Relaxed structures from a DFT study of these cases:
- the reaction Hf* + F* + CH3OH(g) → Hf(OCH3)* + HF(g) at a top Hf atom (originally bonded to already come out onto the surface, 6.3 Å from its site, and has 6 F) on fluorinated monoclinic HfO2(-111), with 18.3 F per nm²
- the reaction Hf(OCH3)* + 3 F* → Hf vacancy + HfF3(OCH3)(g) at a top Hf atom (originally bonded to already come out onto the surface, 6.3 Å from its site, and has 6 F) on fluorinated monoclinic HfO2(-111), with 18.3 F per nm²
- the reaction Hf* + 4 F* → Hf vacancy + HfF4(g) at a top Hf atom (originally bonded to already come out onto the surface, 6.3 Å from its site, and has 6 F) on fluorinated monoclinic HfO2(-111), with 18.3 F per nm²
- the reaction Hf* + 4 F* + CH3OH(g) → Hf vacancy + HfF3(OCH3)(g) + HF(g) at a top Hf atom (originally bonded to already come out onto the surface, 6.3 Å from its site, and has 6 F) on fluorinated monoclinic HfO2(-111), with 18.3 F per nm²
- the reaction Hf* + F* + Si(CH3)3(OCH3)(g) → Hf(OCH3)* + SiF(CH3)3(g) at a top Hf atom (originally bonded to already come out onto the surface, 6.3 Å from its site, and has 6 F) on fluorinated monoclinic HfO2(-111), with 18.3 F per nm²
- the reaction Hf* + 4 F* + Si(CH3)3(OCH3)(g) → Hf vacancy + HfF3(OCH3)(g) + SiF(CH3)3(g) at a top Hf atom (originally bonded to already come out onto the surface, 6.3 Å from its site, and has 6 F) on fluorinated monoclinic HfO2(-111), with 18.3 F per nm²
- a top Hf atom (originally bonded to already come out onto the surface, 6.3 Å from its site, and has 6 F) carrying 1 OCH3 (the surface has 1 F fewer) on fluorinated monoclinic HfO2(-111), with 18.3 F per nm²

They can include metastable forms and reference structures, such as a clean host or a free molecule. Learned potentials proposed many of the starting structures, and made any amorphous part.

A slab (CF47H3Hf36O49), relaxed in r2SCAN+rVV10 with the first 48 atoms held:
136
Lattice="11.8704 0 0 -4.9449 11.0328 0 0 0 30" pbc="T T F"
F 9.338 1.95 6.002
F 3.736 5.632 6
F -1.868 9.308 6
F 6.496 1.331 6.55
F 0.893 5.012 6.549
F 7.156 8.689 6.55
F 2.478 2.904 6.79
F 8.741 6.584 6.793
F 3.136 10.257 6.793
F -0.059 2.375 6.91
F 6.208 6.051 6.912
F 0.603 9.726 6.913
F 7.902 3.656 7.112
F 2.297 7.333 7.113
F -3.308 11.009 7.113
F 10.588 0.273 7.436
F 4.982 3.952 7.436
F -0.624 7.63 7.437
O 4.238 0.622 7.831
Hf 9.644 2.478 7.787
O -1.368 4.301 7.831
Hf 4.039 6.155 7.787
O 4.898 7.978 7.832
Hf -1.566 9.832 7.787
Hf 6.326 0.195 8.047
Hf 0.721 3.875 8.045
Hf 6.986 7.552 8.046
Hf 3.796 2.488 8.232
Hf -1.809 6.166 8.234
Hf 4.457 9.844 8.233
F 8.348 0.873 8.5
F 2.743 4.551 8.499
F -2.862 8.229 8.502
Hf 0.484 0.349 8.714
Hf 6.749 4.027 8.713
Hf 1.143 7.705 8.713
F 1.806 2.053 8.871
O 5.873 2.157 8.941
F 8.072 5.729 8.873
O 0.267 5.835 8.941
F 2.467 9.407 8.875
O 6.533 9.512 8.942
O -0.677 2.062 9.205
O 5.588 5.74 9.205
O -0.017 9.419 9.206
O 8.494 3.226 9.455
O 2.889 6.904 9.455
O -2.716 10.583 9.456
O 3.81 2.923 10.169
O -1.797 6.587 10.174
O 4.472 10.261 10.17
O 6.599 0.209 10.478
O 0.998 3.885 10.486
O 7.268 7.542 10.49
O 0.21 0.246 10.816
O 6.479 3.932 10.817
O 0.873 7.61 10.815
Hf 5.485 1.979 11.098
Hf -0.094 5.653 11.085
Hf 6.172 9.32 11.088
O 4.202 0.418 11.248
Hf -0.294 2.312 11.297
O -1.394 4.1 11.269
Hf 5.98 5.979 11.32
O 4.882 7.769 11.27
Hf 0.365 9.673 11.302
O 9.624 1.682 11.529
Hf 8.532 3.479 11.497
O 4.03 5.367 11.547
Hf 2.93 7.158 11.514
Hf -2.681 10.82 11.515
O -1.575 9.033 11.558
Hf 8.344 0.122 11.697
Hf 2.747 3.809 11.725
Hf -2.872 7.469 11.732
O 1.754 1.852 11.979
O 8.038 5.508 12.034
O 2.411 9.219 11.986
O 7.236 1.908 12.336
O 1.646 5.595 12.344
O -3.964 9.246 12.338
O 4.421 2.851 12.644
O -1.167 6.54 12.629
O 5.099 10.215 12.628
O -0.282 2.547 13.346
O 6.023 6.203 13.381
O 0.427 9.998 13.359
O 2.648 0.053 13.598
O 8.892 3.649 13.603
O 3.338 7.463 13.584
F 0.177 0.043 13.931
O 2.335 3.624 13.861
O -3.233 7.279 13.88
F 0.826 7.46 13.902
O 3.061 10.988 13.854
F 6.379 3.706 14.046
Hf 1.472 1.755 14.071
Hf 2.159 9.139 14.099
Hf 7.757 5.381 14.17
F -0.114 4.896 14.301
F 6.165 8.574 14.311
F 5.512 1.333 14.452
Hf -1.155 7.003 14.546
Hf 7.619 1.95 14.617
Hf 4.364 3.318 14.623
Hf 5.126 10.642 14.564
Hf 1.89 5.611 14.746
Hf -3.675 9.252 14.76
O 3.948 5.222 14.912
O -1.582 8.869 14.942
O 9.654 1.476 14.994
Hf 4.849 7.005 15.021
Hf -0.744 10.71 15.042
Hf -1.404 3.322 15.062
F 3.195 1.801 15.37
F -2.29 5.533 15.373
F 3.921 9.217 15.394
F 0.342 2.148 15.692
F 6.592 5.859 15.734
F 1.015 9.545 15.699
O 8.264 3.549 15.849
F 2.646 7.154 15.852
F -2.91 10.74 15.907
F 0.174 6.562 15.984
F 6.443 10.211 16.011
F 7.312 1.003 16.236
F 1.757 4.468 16.248
F 5.329 3.136 16.276
F 8.046 8.115 16.266
F 5.094 7.487 16.832
F 4.461 0.127 16.854
F -1.073 3.828 16.856
C 8.055 3.672 17.284
H 6.991 3.758 17.475
H 8.586 4.557 17.626
H 8.456 2.789 17.779

A slab (CF47H3Hf36O49), relaxed in r2SCAN+rVV10 with the first 48 atoms held:
136
Lattice="11.8704 0 0 -4.9449 11.0328 0 0 0 30" pbc="T T F"
F 9.338 1.95 6.002
F 3.736 5.632 6
F -1.868 9.308 6
F 6.496 1.331 6.55
F 0.893 5.012 6.549
F 7.156 8.689 6.55
F 2.478 2.904 6.79
F 8.741 6.584 6.793
F 3.136 10.257 6.793
F -0.059 2.375 6.91
F 6.208 6.051 6.912
F 0.603 9.726 6.913
F 7.902 3.656 7.112
F 2.297 7.333 7.113
F -3.308 11.009 7.113
F 10.588 0.273 7.436
F 4.982 3.952 7.436
F -0.624 7.63 7.437
O 4.238 0.622 7.831
Hf 9.644 2.478 7.787
O -1.368 4.301 7.831
Hf 4.039 6.155 7.787
O 4.898 7.978 7.832
Hf -1.566 9.832 7.787
Hf 6.326 0.195 8.047
Hf 0.721 3.875 8.045
Hf 6.986 7.552 8.046
Hf 3.796 2.488 8.232
Hf -1.809 6.166 8.234
Hf 4.457 9.844 8.233
F 8.348 0.873 8.5
F 2.743 4.551 8.499
F -2.862 8.229 8.502
Hf 0.484 0.349 8.714
Hf 6.749 4.027 8.713
Hf 1.143 7.705 8.713
F 1.806 2.053 8.871
O 5.873 2.157 8.941
F 8.072 5.729 8.873
O 0.267 5.835 8.941
F 2.467 9.407 8.875
O 6.533 9.512 8.942
O -0.677 2.062 9.205
O 5.588 5.74 9.205
O -0.017 9.419 9.206
O 8.494 3.226 9.455
O 2.889 6.904 9.455
O -2.716 10.583 9.456
O 3.81 2.924 10.169
O -1.797 6.587 10.174
O 4.472 10.262 10.17
O 6.599 0.209 10.478
O 0.998 3.885 10.485
O 7.269 7.541 10.489
O 0.21 0.247 10.816
O 6.48 3.932 10.817
O 0.872 7.61 10.815
Hf 5.484 1.98 11.098
Hf -0.094 5.653 11.085
Hf 6.173 9.32 11.088
O 4.202 0.418 11.247
Hf -0.294 2.312 11.297
O -1.394 4.1 11.271
Hf 5.98 5.98 11.321
O 4.882 7.769 11.269
Hf 0.365 9.673 11.302
O 9.623 1.683 11.529
Hf 8.532 3.479 11.497
O 4.03 5.367 11.546
Hf 2.929 7.157 11.514
Hf -2.681 10.82 11.514
O -1.575 9.033 11.559
Hf 8.345 0.123 11.696
Hf 2.747 3.809 11.725
Hf -2.872 7.468 11.732
O 1.754 1.852 11.979
O 8.038 5.508 12.035
O 2.411 9.219 11.985
O 7.235 1.909 12.337
O 1.646 5.594 12.342
O -3.964 9.245 12.336
O 4.42 2.85 12.645
O -1.167 6.54 12.629
O 5.099 10.215 12.627
O -0.282 2.546 13.347
O 6.022 6.202 13.381
O 0.426 9.999 13.358
O 2.649 0.053 13.597
O 8.891 3.648 13.604
O 3.338 7.464 13.583
F 0.178 0.041 13.931
O 2.335 3.623 13.863
O -3.233 7.278 13.883
F 0.826 7.459 13.904
O 3.062 10.988 13.852
Hf 1.472 1.754 14.071
F 6.377 3.707 14.053
Hf 2.159 9.14 14.096
Hf 7.756 5.381 14.17
F -0.112 4.895 14.304
F 6.166 8.574 14.312
F 5.51 1.336 14.455
Hf -1.155 7.002 14.547
Hf 7.621 1.95 14.613
Hf 4.362 3.318 14.625
Hf 5.126 10.642 14.564
Hf 1.89 5.609 14.752
Hf -3.674 9.25 14.762
O 3.947 5.222 14.91
O -1.582 8.869 14.94
O 9.654 1.476 14.994
Hf 4.848 7.006 15.02
Hf -0.744 10.71 15.042
Hf -1.403 3.321 15.062
F 3.195 1.798 15.37
F -2.289 5.53 15.373
F 3.921 9.217 15.392
F 0.343 2.148 15.692
F 6.594 5.861 15.735
F 1.017 9.546 15.698
O 8.262 3.546 15.849
F 2.648 7.152 15.854
F -2.912 10.742 15.905
F 0.173 6.563 15.987
F 6.44 10.214 16.013
F 7.308 1.004 16.233
F 5.313 3.143 16.285
F 1.759 4.466 16.254
F 8.048 8.12 16.271
F 5.092 7.49 16.831
F 4.456 0.117 16.858
F -1.073 3.823 16.857
C 8.054 3.661 17.285
H 6.991 3.753 17.477
H 8.593 4.539 17.633
H 8.447 2.772 17.774

A slab (CF47H3Hf36O49), relaxed in r2SCAN+rVV10 with the first 48 atoms held:
136
Lattice="11.8704 0 0 -4.9449 11.0328 0 0 0 30" pbc="T T F"
F 9.338 1.95 6.002
F 3.736 5.632 6
F -1.868 9.308 6
F 6.496 1.331 6.55
F 0.893 5.012 6.549
F 7.156 8.689 6.55
F 2.478 2.904 6.79
F 8.741 6.584 6.793
F 3.136 10.257 6.793
F -0.059 2.375 6.91
F 6.208 6.051 6.912
F 0.603 9.726 6.913
F 7.902 3.656 7.112
F 2.297 7.333 7.113
F -3.308 11.009 7.113
F 10.588 0.273 7.436
F 4.982 3.952 7.436
F -0.624 7.63 7.437
O 4.238 0.622 7.831
Hf 9.644 2.478 7.787
O -1.368 4.301 7.831
Hf 4.039 6.155 7.787
O 4.898 7.978 7.832
Hf -1.566 9.832 7.787
Hf 6.326 0.195 8.047
Hf 0.721 3.875 8.045
Hf 6.986 7.552 8.046
Hf 3.796 2.488 8.232
Hf -1.809 6.166 8.234
Hf 4.457 9.844 8.233
F 8.348 0.873 8.5
F 2.743 4.551 8.499
F -2.862 8.229 8.502
Hf 0.484 0.349 8.714
Hf 6.749 4.027 8.713
Hf 1.143 7.705 8.713
F 1.806 2.053 8.871
O 5.873 2.157 8.941
F 8.072 5.729 8.873
O 0.267 5.835 8.941
F 2.467 9.407 8.875
O 6.533 9.512 8.942
O -0.677 2.062 9.205
O 5.588 5.74 9.205
O -0.017 9.419 9.206
O 8.494 3.226 9.455
O 2.889 6.904 9.455
O -2.716 10.583 9.456
O 3.812 2.914 10.169
O -1.794 6.586 10.168
O 4.469 10.271 10.175
O 6.603 0.206 10.49
O 0.998 3.873 10.476
O 7.26 7.562 10.484
O 0.211 0.249 10.818
O 6.476 3.929 10.817
O 0.871 7.606 10.815
Hf 5.508 1.974 11.087
Hf -0.094 5.644 11.081
Hf 6.146 9.337 11.105
O 4.207 0.422 11.266
Hf -0.293 2.306 11.302
O -1.386 4.093 11.27
Hf 5.974 5.993 11.308
O 4.864 7.775 11.26
Hf 0.367 9.668 11.298
O 9.629 1.687 11.532
Hf 8.531 3.477 11.517
Hf 2.926 7.146 11.512
O -1.586 9.039 11.541
Hf -2.678 10.837 11.506
O 4.031 5.358 11.556
Hf 8.354 0.131 11.732
Hf 2.735 3.796 11.716
Hf -2.866 7.471 11.7
O 1.757 1.849 11.994
O 8.021 5.531 11.992
O 2.421 9.206 11.987
O 7.242 1.912 12.349
O 1.639 5.573 12.33
O -3.972 9.258 12.348
O 4.42 2.853 12.629
O -1.164 6.53 12.622
O 5.099 10.227 12.659
O 0.395 9.923 13.347
O -0.278 2.508 13.373
O 6.039 6.312 13.36
O 2.62 0.008 13.614
O 8.925 3.743 13.587
O 3.298 7.394 13.603
O -3.208 7.288 13.845
O 2.359 3.618 13.865
F 6.396 3.773 13.904
F 0.832 7.414 13.918
O 3.007 10.985 13.866
F 0.151 0.001 14.096
Hf 1.452 1.75 14.131
Hf 7.757 5.427 14.112
Hf 2.144 9.117 14.078
F 5.472 1.229 14.309
F -0.095 4.892 14.318
F 6.164 8.676 14.447
Hf 4.412 3.302 14.558
Hf -1.14 6.951 14.555
Hf -3.6 9.253 14.619
Hf 5.045 10.689 14.645
Hf 7.488 1.95 14.732
Hf 1.945 5.605 14.725
O 4.025 5.186 14.92
O -1.554 8.826 14.942
O 9.534 1.548 14.971
Hf 4.867 7.022 15.049
Hf -0.742 10.669 15.045
Hf -1.4 3.318 15.065
F 3.249 1.812 15.373
F -2.342 5.527 15.38
F 3.871 9.166 15.369
F 6.605 5.851 15.702
F 1 9.509 15.691
O 0.344 2.223 15.766
F 8.182 3.522 15.835
F 2.702 7.08 15.9
F -2.909 10.715 15.895
F 5.722 2.894 16.002
F 0.18 6.547 16.003
F 7.318 0.816 16.24
F 7.97 8.251 16.201
F 1.824 4.5 16.265
F 6.034 10.475 16.284
F 4.474 0.136 16.846
F -1.288 3.833 16.887
F 5.117 7.473 16.86
C 0.648 2.004 17.178
H 1.612 1.51 17.259
H -0.125 1.362 17.592
H 0.664 2.966 17.675

A slab (CF47H3Hf36O49), relaxed in r2SCAN+rVV10 with the first 48 atoms held:
136
Lattice="11.8704 0 0 -4.9449 11.0328 0 0 0 30" pbc="T T F"
F 9.338 1.95 6.002
F 3.736 5.632 6
F -1.868 9.308 6
F 6.496 1.331 6.55
F 0.893 5.012 6.549
F 7.156 8.689 6.55
F 2.478 2.904 6.79
F 8.741 6.584 6.793
F 3.136 10.257 6.793
F -0.059 2.375 6.91
F 6.208 6.051 6.912
F 0.603 9.726 6.913
F 7.902 3.656 7.112
F 2.297 7.333 7.113
F -3.308 11.009 7.113
F 10.588 0.273 7.436
F 4.982 3.952 7.436
F -0.624 7.63 7.437
O 4.238 0.622 7.831
Hf 9.644 2.478 7.787
O -1.368 4.301 7.831
Hf 4.039 6.155 7.787
O 4.898 7.978 7.832
Hf -1.566 9.832 7.787
Hf 6.326 0.195 8.047
Hf 0.721 3.875 8.045
Hf 6.986 7.552 8.046
Hf 3.796 2.488 8.232
Hf -1.809 6.166 8.234
Hf 4.457 9.844 8.233
F 8.348 0.873 8.5
F 2.743 4.551 8.499
F -2.862 8.229 8.502
Hf 0.484 0.349 8.714
Hf 6.749 4.027 8.713
Hf 1.143 7.705 8.713
F 1.806 2.053 8.871
O 5.873 2.157 8.941
F 8.072 5.729 8.873
O 0.267 5.835 8.941
F 2.467 9.407 8.875
O 6.533 9.512 8.942
O -0.677 2.062 9.205
O 5.588 5.74 9.205
O -0.017 9.419 9.206
O 8.494 3.226 9.455
O 2.889 6.904 9.455
O -2.716 10.583 9.456
O 3.81 2.915 10.169
O -1.794 6.589 10.171
O 4.471 10.268 10.171
O 6.6 0.202 10.478
O 0.994 3.88 10.477
O 7.261 7.557 10.481
O 0.209 0.25 10.817
O 6.476 3.929 10.816
O 0.872 7.606 10.815
Hf 5.502 1.974 11.087
Hf -0.101 5.648 11.086
Hf 6.161 9.328 11.09
O 4.209 0.42 11.267
Hf -0.291 2.309 11.304
O -1.391 4.094 11.274
Hf 5.973 5.987 11.3
O 4.869 7.774 11.266
Hf 0.366 9.666 11.297
O 9.631 1.682 11.539
Hf 8.531 3.47 11.516
O 4.026 5.36 11.542
Hf 2.926 7.147 11.51
O -1.58 9.041 11.541
Hf -2.682 10.836 11.516
Hf 8.342 0.13 11.715
Hf 2.733 3.801 11.717
Hf -2.866 7.483 11.712
O 1.755 1.856 11.986
O 8.028 5.525 11.99
O 2.422 9.206 11.989
O 7.239 1.903 12.335
O 1.637 5.579 12.335
O -3.966 9.258 12.336
O 4.426 2.86 12.633
O -1.171 6.536 12.633
O 5.089 10.219 12.637
O -0.269 2.543 13.374
O 6.013 6.246 13.352
O 0.404 9.917 13.351
O 2.646 0.046 13.611
O 8.911 3.711 13.604
O 3.306 7.396 13.604
O -3.235 7.296 13.848
F 0.168 0.037 13.935
O 2.366 3.627 13.865
F 6.421 3.74 13.929
F 0.83 7.416 13.929
O 3.026 10.983 13.855
Hf 1.467 1.762 14.123
Hf 7.759 5.426 14.091
Hf 2.155 9.118 14.087
F 5.488 1.228 14.315
F -0.102 4.903 14.334
F 6.158 8.592 14.327
Hf 4.43 3.295 14.567
Hf -1.159 6.964 14.568
Hf 5.099 10.663 14.575
Hf 7.516 1.923 14.742
Hf 1.931 5.603 14.732
Hf -3.675 9.257 14.709
O -1.594 8.836 14.946
O 9.583 1.492 14.994
O 4.011 5.171 14.953
Hf 4.865 6.993 15.035
Hf -0.746 10.662 15.026
Hf -1.396 3.303 15.07
F 3.251 1.829 15.387
F -2.359 5.519 15.37
F 3.918 9.19 15.369
F 6.605 5.818 15.692
F 1.002 9.495 15.691
O 0.343 2.181 15.765
F 8.265 3.431 15.89
F 2.704 7.094 15.895
F -2.907 10.73 15.897
F 5.741 2.887 16.016
F 0.159 6.573 16.016
F 6.386 10.269 16.039
F 7.329 0.784 16.243
F 8.005 8.141 16.227
F 1.788 4.504 16.272
F 4.472 0.128 16.829
F 5.157 7.501 16.829
F -1.209 3.886 16.868
C 0.636 1.962 17.176
H 1.598 1.467 17.267
H -0.141 1.322 17.588
H 0.647 2.924 17.675

A slab (CF47H3Hf36O49), relaxed in r2SCAN+rVV10 with the first 48 atoms held:
136
Lattice="11.8704 0 0 -4.9449 11.0328 0 0 0 30" pbc="T T F"
F 9.338 1.95 6.002
F 3.736 5.632 6
F -1.868 9.308 6
F 6.496 1.331 6.55
F 0.893 5.012 6.549
F 7.156 8.689 6.55
F 2.478 2.904 6.79
F 8.741 6.584 6.793
F 3.136 10.257 6.793
F -0.059 2.375 6.91
F 6.208 6.051 6.912
F 0.603 9.726 6.913
F 7.902 3.656 7.112
F 2.297 7.333 7.113
F -3.308 11.009 7.113
F 10.588 0.273 7.436
F 4.982 3.952 7.436
F -0.624 7.63 7.437
O 4.238 0.622 7.831
Hf 9.644 2.478 7.787
O -1.368 4.301 7.831
Hf 4.039 6.155 7.787
O 4.898 7.978 7.832
Hf -1.566 9.832 7.787
Hf 6.326 0.195 8.047
Hf 0.721 3.875 8.045
Hf 6.986 7.552 8.046
Hf 3.796 2.488 8.232
Hf -1.809 6.166 8.234
Hf 4.457 9.844 8.233
F 8.348 0.873 8.5
F 2.743 4.551 8.499
F -2.862 8.229 8.502
Hf 0.484 0.349 8.714
Hf 6.749 4.027 8.713
Hf 1.143 7.705 8.713
F 1.806 2.053 8.871
O 5.873 2.157 8.941
F 8.072 5.729 8.873
O 0.267 5.835 8.941
F 2.467 9.407 8.875
O 6.533 9.512 8.942
O -0.677 2.062 9.205
O 5.588 5.74 9.205
O -0.017 9.419 9.206
O 8.494 3.226 9.455
O 2.889 6.904 9.455
O -2.716 10.583 9.456
O 3.8 2.913 10.179
O -1.796 6.577 10.188
O 4.483 10.296 10.163
O 6.604 0.189 10.48
O 1.011 3.885 10.529
O 7.27 7.554 10.509
O 0.211 0.262 10.808
O 6.479 3.948 10.815
O 0.881 7.616 10.82
Hf 5.486 1.984 11.107
Hf -0.129 5.661 11.128
Hf 6.168 9.328 11.092
O 4.2 0.419 11.228
O 4.859 7.782 11.222
Hf -0.263 2.31 11.26
O -1.386 4.078 11.273
Hf 5.975 5.993 11.302
Hf 0.362 9.681 11.304
Hf 8.54 3.499 11.525
Hf 2.939 7.167 11.463
Hf -2.675 10.857 11.512
O 9.672 1.69 11.621
O 4.014 5.369 11.564
O -1.569 9.036 11.559
Hf 8.368 0.123 11.706
Hf 2.792 3.739 11.789
Hf -2.827 7.457 11.773
O 8.011 5.541 12.017
O 2.438 9.218 12.008
O 1.744 1.848 12.055
O 7.242 1.903 12.271
O -3.966 9.271 12.318
O 1.64 5.615 12.352
O 5.073 10.162 12.63
O 4.477 2.826 12.675
O -1.157 6.473 12.704
F -0.177 2.674 13.335
O 5.956 6.326 13.355
O 0.45 10.048 13.352
O 8.731 3.663 13.606
O 3.249 7.342 13.592
O -2.302 10.962 13.574
O 8.045 0.031 13.915
O 2.412 3.692 13.936
O -3.245 7.342 13.895
Hf 7.687 5.385 14.113
F 0.76 7.52 14.116
Hf 2.132 9.169 14.081
O 0.144 0.102 14.194
Hf 1.434 1.667 14.267
Hf 2.068 5.704 14.407
F 6.191 8.717 14.429
Hf 7.701 2.115 14.458
O 6.448 3.782 14.48
Hf -3.541 9.394 14.484
F 5.679 1.324 14.644
Hf 5.176 10.708 14.585
Hf 4.522 3.36 14.764
F 0.163 5.214 14.82
Hf -1.255 6.888 14.781
F 9.764 1.617 14.854
O -1.557 8.877 14.931
Hf 4.891 7.061 15.018
F 3.351 1.677 15.148
O 4.007 5.28 15.053
Hf -0.707 10.705 15.097
F 3.916 9.104 15.242
F 9.288 5.484 15.461
F 6.639 6.15 15.727
F 1.141 9.732 15.722
F 0.818 2.416 15.895
F 2.504 7.044 15.89
F -2.888 10.854 15.857
F 7.679 2.011 16.342
F 7.785 8.65 16.286
F -0.491 7.004 16.519
F 5.733 10.381 16.491
F 4.755 3.134 16.63
F 4.407 0.04 16.937
F 5.194 7.752 16.861
Hf 6.562 9.052 18.097
H 1.59 1.221 18.326
O -4.132 10.389 18.666
F 7.279 7.454 18.818
H 2.735 0.017 18.953
C 1.709 0.381 19.014
F 5.011 9.37 19.137
H 1.5 0.717 20.031

A slab (CF47H3Hf36O49), relaxed in r2SCAN+rVV10 with the first 48 atoms held:
136
Lattice="11.8704 0 0 -4.9449 11.0328 0 0 0 30" pbc="T T F"
F 9.338 1.95 6.002
F 3.736 5.632 6
F -1.868 9.308 6
F 6.496 1.331 6.55
F 0.893 5.012 6.549
F 7.156 8.689 6.55
F 2.478 2.904 6.79
F 8.741 6.584 6.793
F 3.136 10.257 6.793
F -0.059 2.375 6.91
F 6.208 6.051 6.912
F 0.603 9.726 6.913
F 7.902 3.656 7.112
F 2.297 7.333 7.113
F -3.308 11.009 7.113
F 10.588 0.273 7.436
F 4.982 3.952 7.436
F -0.624 7.63 7.437
O 4.238 0.622 7.831
Hf 9.644 2.478 7.787
O -1.368 4.301 7.831
Hf 4.039 6.155 7.787
O 4.898 7.978 7.832
Hf -1.566 9.832 7.787
Hf 6.326 0.195 8.047
Hf 0.721 3.875 8.045
Hf 6.986 7.552 8.046
Hf 3.796 2.488 8.232
Hf -1.809 6.166 8.234
Hf 4.457 9.844 8.233
F 8.348 0.873 8.5
F 2.743 4.551 8.499
F -2.862 8.229 8.502
Hf 0.484 0.349 8.714
Hf 6.749 4.027 8.713
Hf 1.143 7.705 8.713
F 1.806 2.053 8.871
O 5.873 2.157 8.941
F 8.072 5.729 8.873
O 0.267 5.835 8.941
F 2.467 9.407 8.875
O 6.533 9.512 8.942
O -0.677 2.062 9.205
O 5.588 5.74 9.205
O -0.017 9.419 9.206
O 8.494 3.226 9.455
O 2.889 6.904 9.455
O -2.716 10.583 9.456
O 3.795 2.9 10.184
O -1.784 6.586 10.177
O 4.479 10.306 10.165
O 6.607 0.186 10.494
O 1.015 3.873 10.53
O 7.263 7.564 10.486
O 0.219 0.274 10.804
O 6.476 3.942 10.817
O 0.881 7.616 10.823
Hf 5.486 1.982 11.113
Hf -0.112 5.653 11.11
Hf 6.153 9.342 11.104
O 4.855 7.785 11.203
O 4.207 0.414 11.251
Hf -0.276 2.306 11.259
O -1.384 4.081 11.267
Hf 5.974 6 11.287
Hf 0.379 9.681 11.323
Hf 8.539 3.498 11.518
Hf 2.937 7.175 11.475
Hf -2.671 10.836 11.507
O 9.671 1.692 11.626
O 4.012 5.371 11.558
O -1.56 9.035 11.568
Hf 8.372 0.105 11.735
Hf -2.859 7.48 11.722
Hf 2.799 3.761 11.792
O 8.026 5.551 11.975
O 2.435 9.214 12.035
O 1.749 1.829 12.089
O 7.239 1.896 12.286
O -3.966 9.29 12.303
O 1.631 5.608 12.357
O 5.078 10.154 12.639
O 4.48 2.841 12.685
O -1.185 6.467 12.673
F -0.155 2.691 13.336
O 5.992 6.35 13.312
O 0.461 10.023 13.383
O 8.703 3.683 13.585
O 3.255 7.354 13.583
O -2.261 10.989 13.594
O -3.213 7.381 13.838
O 8.034 0.021 13.943
O 2.403 3.686 13.921
Hf 7.655 5.399 14.068
F 0.692 7.477 14.057
Hf 2.149 9.131 14.145
O 0.171 0.15 14.179
Hf 1.487 1.659 14.196
Hf 2.095 5.733 14.446
Hf 7.684 2.12 14.45
O 6.446 3.799 14.523
F 6.244 8.764 14.498
F 5.636 1.349 14.64
Hf -1.305 6.932 14.638
Hf -3.551 9.405 14.568
Hf 5.184 10.778 14.631
F 9.756 1.698 14.742
F 0.007 5.091 14.653
Hf 4.504 3.411 14.771
O 4.034 5.35 14.948
O -1.488 8.869 15.009
Hf 4.94 7.135 15.057
Hf -0.686 10.739 15.095
F 3.315 1.734 15.223
F 3.982 9.121 15.25
F 9.259 5.534 15.386
F 6.701 6.232 15.698
F 2.307 7.347 15.763
F 1.143 9.773 15.759
F 0.653 2.604 15.876
F -2.905 10.911 15.871
F 8.025 8.528 16.243
F 7.659 1.848 16.322
F 1.846 4.851 16.322
F 5.677 10.622 16.463
F 4.734 3.219 16.643
O -0.545 6.388 16.608
F 10.068 3.498 16.784
Hf -0.118 4.349 16.807
F 4.798 7.307 16.925
F 4.381 0.019 16.955
H 0.067 8.113 17.597
C -0.673 7.323 17.723
H -1.68 7.742 17.726
F 0.265 4.343 18.634
H -0.491 6.794 18.656
